Relaxed structures: amorphous Sn66Mg25Si9 oxide

A learned potential made each cell by melting and quenching, and DFT then relaxed it at 0 K.

A cell of the glass, with its volume free (Mg9O63Si3Sn24), relaxed in r2SCAN+rVV10:
99
Lattice="10.7151 0 0 0 10.7151 0 0 0 10.7151" pbc="T T T"
Sn 6.638 1.034 0.148
Sn 9.135 3.492 0.053
O 8.549 10.67 0.098
Si 3.234 0.871 0.179
O 2.596 5.423 0.232
Sn 7.881 6.897 0.26
O 3.931 7.935 0.287
O 0.078 4.59 0.383
O 4.77 1.066 0.675
Sn 4.946 4.317 0.971
O 1.455 8.251 1.093
O 9.314 8.083 1.231
O 6.513 3.13 1.425
O 2.506 0.241 1.482
Mg 1.741 4.008 1.543
O 6.773 8.273 1.507
O 8.32 5.519 1.689
Sn 2.857 6.82 1.673
O 9.151 2.611 1.884
O 3.612 3.391 1.986
Sn 8.419 9.664 1.964
O 7.175 0.581 2.131
O 4.677 5.999 2.258
O 10.428 10.425 2.49
O 1.32 2.499 2.629
Sn 1.598 9.486 2.707
O 1.684 5.647 2.847
Mg 3.113 1.712 2.927
Sn 7.467 2.535 3.085
Sn 5.521 7.667 3.055
O 3.296 8.182 3.108
Sn 10.462 1.625 3.159
Si 8.293 5.658 3.299
O 5.398 9.582 3.61
O 7.146 6.705 3.813
O 8.018 4.22 3.975
O 8.209 9.379 4.006
O 9.564 6.375 4.076
O 0.635 8.202 4.074
O 2.552 10.573 4.097
O 8.788 1.403 4.255
O 6.139 1.805 4.456
Sn 0.899 6.154 4.597
O 3.491 2.152 4.814
Sn 6.612 10.551 4.801
Mg 3.828 9.09 4.983
O 0.472 1.399 5.104
Sn 9.536 8.306 5.102
O 5.411 4.801 5.202
O 5.001 7.387 5.22
O 0.684 4.343 5.341
Mg 6.715 6.361 5.7
Sn 5.038 2.922 5.819
Sn 2.293 0.951 5.857
O 2.353 6.857 5.921
Sn 9.623 0.763 6.224
Sn 4.031 5.875 6.238
O 5.22 10.055 6.156
O 10.457 9.683 6.25
O 7.691 0.189 6.43
O 10.545 7.046 6.429
O 8.047 7.964 6.568
O 2.624 9.895 6.741
O 3.639 3.986 6.866
O 9.35 2.53 7.076
Sn 0.337 3.603 7.105
Mg 1.355 8.315 7.089
O 7.564 5.386 7.19
O 6.362 2.94 7.326
O 4.068 1.519 7.388
O 1.532 2.011 7.452
Sn 9.05 6.522 7.743
Mg 7.601 1.604 7.969
O 5.093 5.951 8.011
Sn 4.424 10.338 7.963
Mg 7.607 9.464 8.051
O 10.218 4.992 8.289
O 3.993 8.419 8.314
O 9.091 0.171 8.371
O 1.829 4.384 8.445
Sn 3.178 2.935 8.589
Sn 6.471 4.438 8.673
O 6.251 0.094 8.946
O 1.31 7.541 9.078
O 6.977 7.952 9.351
Sn 5.084 7.325 9.527
O 9.442 7.206 9.558
O 3.245 10.583 9.615
O 4.851 3.62 9.677
Sn 0.972 5.65 9.66
Si 9.862 0.42 9.803
O 7.539 2.462 9.778
O 8.094 4.966 9.836
O 10.226 1.983 10.017
Mg 2.466 8.868 10.032
O 0.364 10.119 9.98
O 2.559 2.252 10.359
O 5.927 5.811 10.611
Mg 10.627 8.369 10.556

A cell of the glass, with its volume free (Mg9O63Si3Sn24), relaxed in r2SCAN+rVV10:
99
Lattice="10.8283 0 0 0 10.8283 0 0 0 10.8283" pbc="T T T"
O 7.303 6.439 0.372
O 10.152 6.783 0.428
O 1.158 9.484 0.472
O 9.305 9.701 0.534
O 2.191 2.734 0.719
Sn 1.517 0.703 0.804
O 8.194 4.011 0.761
O 5.474 2.431 0.932
O 4.173 6.06 1.056
Mg 5.798 7.39 1.122
Mg 5.401 0.058 1.165
Mg 9.062 0.831 1.21
Sn 10.543 8.384 1.52
Sn 8.757 5.806 1.603
O 4.961 9.023 1.664
O 3.322 0.613 1.812
O 0.004 0.865 2.048
Sn 3.777 2.542 2.027
Sn 6.886 3.259 2.124
O 8.132 1.825 2.665
O 9.111 7.528 2.652
Sn 3.273 5.945 2.792
O 9.842 4.693 2.85
O 7.032 5.135 2.914
O 1.406 6.453 2.988
O 6.145 0.061 3.138
O 0.785 9.186 3.05
O 2.964 3.927 3.253
O 5.309 2.853 3.452
Sn 5.067 9.252 3.641
O 9.106 10.054 3.589
O 3.513 7.912 3.668
Sn 0.094 0.099 3.919
O 6.479 7.863 3.956
Sn 7.794 0.602 4.24
O 1.725 1.147 4.321
O 4.566 5.63 4.322
Sn 1.671 7.908 4.39
Mg 8.724 8.256 4.441
Sn 9.971 5.343 4.656
Sn 6.507 6.025 4.743
Sn 4.3 3.707 4.999
O 10.685 7.246 5.041
O 9.729 1.264 5.078
O 8.359 6.413 5.207
O 4.231 10.167 5.276
O 0.728 4.333 5.428
O 6.927 1.796 5.608
O 1.25 9.542 5.636
O 7.037 10.029 5.625
O 4.037 1.892 5.836
O 9.047 3.85 5.793
Sn 2.502 0.398 5.966
O 6.105 4.407 5.969
O 2.1 7.114 6.343
Sn 5.524 0.534 6.446
Sn 10.586 2.597 6.372
O 9.381 8.934 6.43
O 3.417 4.374 6.674
Sn 7.492 3.28 6.955
Sn 0.282 8.1 6.977
O 0.876 1.015 7.077
Sn 1.665 5.233 7.061
O 6.661 7.209 7.293
Sn 7.65 8.979 7.35
O 3.689 0.17 7.635
O 0.799 3.549 7.828
O 9.113 2.306 7.93
O 0.083 6.33 7.887
O 6.019 2.242 7.994
O 6.174 10.213 8.012
Mg 4.502 3.647 8.192
Mg 10.58 0.282 8.587
O 7.814 4.563 8.647
O 0.659 9.197 8.661
O 8.728 10.395 8.807
O 3.19 2.393 9.017
Si 3.52 0.813 9.119
O 5.038 5.27 9.1
O 2.284 5.105 9.208
Sn 6.818 6.339 9.179
O 3.333 8.635 9.154
O 8.171 8.057 9.258
Mg 6.744 0.878 9.373
Mg 5.137 9.38 9.479
Sn 1.42 3.21 9.713
Sn 8.936 3.266 9.837
Mg 0.374 6.097 9.823
Si 1.86 8.975 9.822
O 2.29 10.825 9.803
Sn 3.645 6.56 9.906
O 4.802 0.463 10.014
O 5.414 7.588 10.021
O 0.246 1.529 10.113
Si 8.283 9.476 10.11
O 10.602 4.261 10.237
O 1.787 7.347 10.377
O 8.111 1.636 10.531
O 6.841 10 10.636

A cell of the glass, with its volume free (Mg9O65Si4Sn24), relaxed in r2SCAN+rVV10:
102
Lattice="10.8045 0 0 0 10.8045 0 0 0 10.8045" pbc="T T T"
O 10.505 7.993 0.103
O 7.385 4.324 0.336
O 8.122 1.725 0.408
Sn 0.32 10.008 0.436
O 2.287 7.027 0.458
Si 3.724 6.276 0.705
O 4.955 7.341 0.687
O 1.508 3.762 0.793
O 4.336 10.164 1.024
O 0.64 1.067 1.245
Mg 3.549 3.611 1.171
O 9.096 10.123 1.192
O 5.339 2.57 1.449
O 9.69 3.304 1.369
Sn 0.723 7.294 1.832
O 7.286 8.291 1.756
Sn 7.195 3.109 1.902
Si 0.317 3.95 1.888
Sn 5.406 8.745 2.01
Mg 9.461 1.265 2.065
O 3.513 5.455 2.114
O 10.726 5.507 2.143
O 1.057 9.222 2.11
Si 8.614 8.999 2.337
Sn 4.495 0.981 2.374
O 9.605 7.764 2.689
O 3.125 2.571 2.806
O 5.991 10.473 2.851
O 2.89 0.017 2.979
O 7.873 1.808 3.212
O 7.469 4.795 3.188
Sn 1.472 1.351 3.333
O 0.594 3.266 3.348
Mg 9.174 5.96 3.384
O 1.786 7.203 3.606
O 4.459 7.899 3.56
O 8.519 9.935 3.678
O 10.429 0.824 3.767
Mg 2.522 9.093 3.779
Sn 3.356 6.053 4.012
O 5.205 1.661 4.191
O 5.003 4.625 4.17
Sn 6.891 0.481 4.493
Si 6.534 5.085 4.518
Sn 3.815 2.946 4.804
Sn 10.171 10.025 4.937
O 2.501 4.508 5.019
O 9.972 5.424 5.023
O 6.564 6.643 5.007
O 1.301 9.963 5.02
O 2.312 1.646 5.263
O 3.944 9.769 5.313
Mg 0.417 3.94 5.377
O 6.786 9.547 5.483
O 9.666 8.217 5.558
Sn 5.228 8.282 5.612
O 7.123 4.363 5.853
O 3.84 6.695 5.886
O 6.985 1.386 6.22
O 9.902 2.736 6.537
Sn 10.463 6.656 6.498
Sn 2.551 10.617 6.508
O 4.295 3.365 6.692
O 9.483 10.598 6.717
Mg 8.177 8.887 6.874
Sn 7.927 2.877 6.959
O 0.974 5.188 6.997
Mg 6.933 6.032 7.047
O 2.275 8.804 7.234
Sn 3.266 5.2 7.261
O 6.28 7.978 7.344
O 8.694 6.753 7.506
O 1.487 0.929 7.815
Sn 10.364 1.226 7.892
O 4.07 0.41 7.959
O 5.222 5.552 8.008
O 0.125 7.585 8.338
Sn 3.955 2.349 8.448
O 7.853 4.209 8.488
O 8.415 1.607 8.601
O 2.544 3.682 8.584
O 2.526 6.16 8.868
Mg 0.925 4.73 9.006
Sn 2.034 8.03 8.981
O 8.194 8.955 9.103
O 5.678 2.8 9.227
O 10.747 2.803 9.324
Sn 6.135 8.26 9.305
O 4.165 8.59 9.259
Sn 9.264 7.118 9.465
Sn 6.052 4.716 9.62
O 10.143 0.042 9.673
O 7.134 6.605 9.804
O 10.002 5.297 9.923
O 6.158 10.246 9.935
Sn 3.913 10.486 9.909
Sn 8.103 0.093 9.992
Sn 9.007 3.475 10.12
O 1.961 9.746 10.069
O 3.286 1.582 10.354
Mg 1.371 2.112 10.495
O 4.3 4.98 10.677

A cell of the glass, with its volume free (Mg9O63Si3Sn24), relaxed in r2SCAN+rVV10:
99
Lattice="10.6477 0 0 0 10.6477 0 0 0 10.6477" pbc="T T T"
Sn 4.68 9.072 0.238
O 9.398 8.073 0.292
O 2.402 5.524 0.363
O 2.427 9.205 0.462
O 5.659 2.207 0.746
Sn 0.552 4.886 0.75
O 8.138 1.116 0.998
Sn 8.506 9.79 0.988
O 4.691 4.434 1.133
O 6.565 9.263 1.136
O 7.7 6.318 1.514
Sn 3.832 1.875 1.648
Mg 9.845 2.03 1.551
Si 9.108 7.106 1.607
Sn 6.676 4.524 1.71
O 10.263 10.508 1.708
Sn 3.766 6.095 1.775
Sn 1.537 10.231 1.919
O 1.806 1.516 1.991
O 8.548 3.817 1.953
O 4.353 8.062 2.021
O 3.989 10.538 1.953
O 10.509 6.44 2.053
Mg 6.488 7.679 2.285
O 0.758 4.068 2.521
O 8.618 8.337 2.602
O 5.544 5.955 2.942
O 3.556 2.845 3.334
O 2.579 6.15 3.255
O 6.469 3.294 3.435
O 9.815 2.116 3.531
Mg 1.459 2.671 3.714
O 2.054 9.404 3.693
Sn 4.352 9.362 3.711
Sn 0.787 5.658 3.861
Sn 8.477 3.599 4
O 6.221 8.386 4.114
O 5.202 0.442 4.272
Mg 8.302 8.921 4.438
O 9.552 5.241 4.523
O 7.781 0.217 4.554
O 10.175 9.727 4.566
Sn 4.907 3.022 4.747
O 0.569 7.363 4.827
O 3.856 7.776 4.884
Si 0.887 8.914 4.878
O 1.081 1.208 4.99
Sn 5.566 6.562 5.008
O 1.442 4.219 5.117
O 7.125 5.311 5.104
Sn 9.661 0.991 5.205
Si 6.415 0.464 5.404
O 4.471 4.847 5.492
O 8.74 2.792 5.832
O 6.193 2.039 5.905
O 8.245 7.853 6.035
O 3.422 2.537 6.167
Sn 8.648 5.947 6.257
O 1.541 9.285 6.345
O 3.838 10.218 6.278
Sn 2.232 0.808 6.504
Sn 2.729 4.504 6.567
Sn 3.465 8.225 6.799
O 6.327 10.289 6.796
O 8.95 0.123 6.867
O 5.404 7.247 7.023
O 2.611 6.431 7.146
Mg 7.342 2.874 7.28
O 10.103 5.907 7.549
Mg 7.764 9.118 7.489
O 0.503 1.68 7.612
O 7.505 4.87 7.779
Mg 4.796 0.44 7.903
O 2.887 0.913 8.394
O 2.044 4.062 8.412
O 10.303 9.137 8.48
Sn 9.719 0.569 8.602
O 5.796 2.216 8.621
O 4.506 5.039 8.647
Sn 6.167 6.262 8.738
O 3.353 8.777 8.716
O 7.762 7.496 8.757
O 8.431 2.215 8.952
Mg 2.599 5.983 9.091
Sn 9.795 7.175 9.057
Sn 1.604 2.271 9.279
Sn 1.501 9.209 9.318
Mg 8.617 4.153 9.426
O 1.108 7.249 9.516
O 8.13 10.242 9.513
O 5.296 10.53 9.722
O 0.694 0.422 9.923
Sn 4.912 3.559 9.89
Sn 6.876 1.161 10.075
O 6.777 4.519 10.252
O 9.663 5.527 10.3
O 5.052 7.143 10.307
O 3.207 2.592 10.506
O 0.181 3.052 10.559

A cell of the glass, with its volume free (Mg9O63Si3Sn24), relaxed in r2SCAN+rVV10:
99
Lattice="10.7045 0 0 0 10.7045 0 0 0 10.7045" pbc="T T T"
Si 10.559 2.969 0.09
O 0.086 4.608 0.155
O 2.817 4.889 0.191
Sn 3.076 8.782 0.181
O 4.678 10.112 0.195
Sn 6.629 3.34 0.337
O 4.561 7.55 0.419
O 0.412 7.558 0.472
O 6.446 1.362 0.797
Mg 2.918 3.019 0.891
Sn 4.504 5.669 0.949
O 8.007 4.55 1.065
O 6.895 9.146 1.254
O 10.247 2.563 1.637
O 5.012 3.675 1.599
O 8.632 7.142 1.554
O 2.132 9.273 1.832
Si 7.709 5.846 2.039
O 9.867 9.729 1.967
Sn 5.673 10.535 2.039
O 6.141 6.26 2.085
Mg 9.97 4.49 2.327
Sn 0.473 8.14 2.394
O 0.578 6.096 2.63
Mg 10.296 0.897 2.699
O 3.507 6.258 2.699
O 4.189 1.009 2.849
O 2.729 3.427 2.848
Sn 8.194 8.962 2.788
O 7.36 0.105 3.217
O 4.585 9.089 3.155
O 8.408 5.368 3.393
Sn 4.633 2.99 3.468
Sn 1.964 5.115 3.566
Sn 2.829 10.087 3.631
O 1.05 0.267 3.803
Sn 5.07 7.054 3.807
O 0.152 3.988 4.018
O 9.764 8.104 3.991
O 6.59 2.721 4.054
O 7.014 7.874 4.079
O 1.791 8.214 4.058
O 5.2 4.971 4.26
O 9.468 1.711 4.496
Mg 8.51 6.693 4.837
Sn 7.465 1.093 5.022
Si 10.338 2.955 5.132
O 4.2 2.838 5.44
O 2.371 5.401 5.462
O 5.68 0.138 5.552
Sn 0.543 7.961 5.555
O 2.853 10.599 5.581
Sn 6.287 4.125 5.705
O 4.821 7.577 5.677
O 8.044 10.027 5.697
O 10.241 6.302 5.818
Mg 6.351 8.88 5.81
Mg 0.886 0.471 5.85
O 1.032 2.483 5.868
O 7.609 5.58 6.165
O 9.408 3.561 6.342
Sn 4.189 1.066 6.393
O 6.982 2.413 6.583
O 10.513 9.461 6.627
Sn 2.121 3.982 6.805
O 1.933 7.987 6.992
O 7.795 7.923 7.107
Mg 3.703 7.022 7.276
O 5.426 4.833 7.365
Sn 9.67 5.312 7.394
O 9.147 0.954 7.526
Sn 8.552 9.765 7.645
O 3.22 2.597 7.729
O 1.351 0.409 7.776
Sn 6.726 6.333 8.018
Sn 8.357 2.618 8.124
O 0.594 4.306 8.104
O 4.252 0.283 8.241
O 2.932 5.297 8.199
O 5.224 7.54 8.447
Sn 1.055 9.177 8.398
O 8.169 4.669 8.529
Mg 4.409 3.987 8.822
O 10.403 6.622 8.797
O 6.945 10.063 8.994
Sn 2.491 1.24 9.145
O 6.56 2.506 9.166
O 9.837 9.226 9.203
O 2.234 7.631 9.449
Sn 1.409 5.69 9.636
Sn 5.648 0.734 9.656
O 7.548 7.103 9.776
O 9.305 2.523 9.89
O 1.987 10.168 9.983
O 5.616 4.873 10.14
Mg 6.11 8.44 10.119
O 4.023 2.13 10.177
Sn 9.362 7.563 10.303
O 1.353 2.337 10.435

A cell of the glass, with its volume free (Mg9O63Si4Sn23), relaxed in r2SCAN+rVV10:
99
Lattice="10.7329 0 0 0 10.7329 0 0 0 10.7329" pbc="T T T"
O 9.777 6.89 0.066
Sn 1.12 6.43 0.216
O 9.627 2.501 0.29
Si 6.443 5.148 0.332
Si 9.102 8.356 0.31
O 4.396 1.223 0.438
O 10.265 9.521 0.353
O 2.383 10.116 0.521
O 7.864 4.424 0.593
O 6.485 6.69 0.661
Sn 10.501 0.8 0.863
O 5.367 4.149 1.045
O 2.795 5.543 1.082
O 0.221 4.871 1.221
Sn 4.262 10.056 1.192
O 1.536 2.029 1.372
Sn 8.014 2.557 1.489
O 4.381 8.101 1.613
O 8.417 8.253 1.811
O 1.256 7.591 1.891
O 8.772 0.709 2.09
O 6.138 9.937 2.188
Sn 1.683 4.073 2.304
Sn 6.373 7.851 2.253
Sn 3.072 6.946 2.632
O 0.49 0.182 2.739
O 3.394 2.999 2.734
Mg 10.198 7.458 2.689
O 6.35 2.337 2.786
O 9.104 3.477 2.921
O 3.904 0.283 2.993
Sn 5.09 3.984 3.022
O 5.016 6.093 3.151
Sn 2.149 1.278 3.34
Sn 5.809 0.608 3.603
O 2.148 5.508 3.717
Sn 9.571 0.067 3.884
O 1.082 2.911 3.92
O 7.07 4.733 3.871
O 9.312 6.163 3.886
Si 8.721 4.61 3.989
O 3.392 8.294 4.103
O 9.901 8.84 4.138
O 6.827 7.726 4.218
O 7.575 0.05 4.463
O 2.048 0.206 4.984
O 4.583 4.221 4.951
Sn 6.055 5.91 5.141
Sn 8.669 7.823 5.265
O 9.16 4.062 5.444
O 10.021 1.024 5.546
O 5.431 1.151 5.526
Mg 10.718 2.914 5.517
Mg 2.742 5.187 5.54
Si 3.414 8.036 5.662
O 4.464 6.788 6.022
O 2.011 7.393 6.154
O 7.719 6.442 6.3
Sn 7.044 0.268 6.422
Mg 4.633 2.993 6.585
O 0.972 4.94 6.638
O 3.871 9.33 6.562
O 8.191 9.308 6.631
Sn 2.483 0.235 6.858
O 2.814 2.213 6.908
O 6.096 4.673 6.909
Mg 9.429 5.249 6.912
O 8.083 1.813 7.162
O 9.899 7.166 7.206
O 3.462 4.711 7.44
O 0.175 2.628 7.533
O 0.734 10.205 7.574
Sn 10.017 0.872 7.662
Sn 1.055 6.751 7.761
Sn 7.214 3.434 8.137
Sn 1.841 3.641 8.113
Sn 4.906 5.954 8.115
Mg 8.009 7.858 8.062
O 6.118 10.41 8.073
O 6.067 7.599 8.16
O 5.555 2.441 8.296
O 8.777 4.472 8.589
Sn 4.623 9.011 8.563
O 3.172 10.533 8.745
O 3.551 7.282 8.762
O 8.957 0.298 9.187
O 0.891 5.182 9.235
O 1.166 7.792 9.433
O 5.968 4.857 9.51
Mg 1.123 9.669 9.631
O 2.961 3.059 9.675
O 0.725 0.892 9.781
Sn 7.127 10.656 9.826
O 8.012 8.73 9.89
Mg 5.046 2.784 10.207
O 5.463 9.554 10.347
Sn 2.575 1.276 10.428
Mg 9.678 4.439 10.428
O 6.931 1.753 10.637
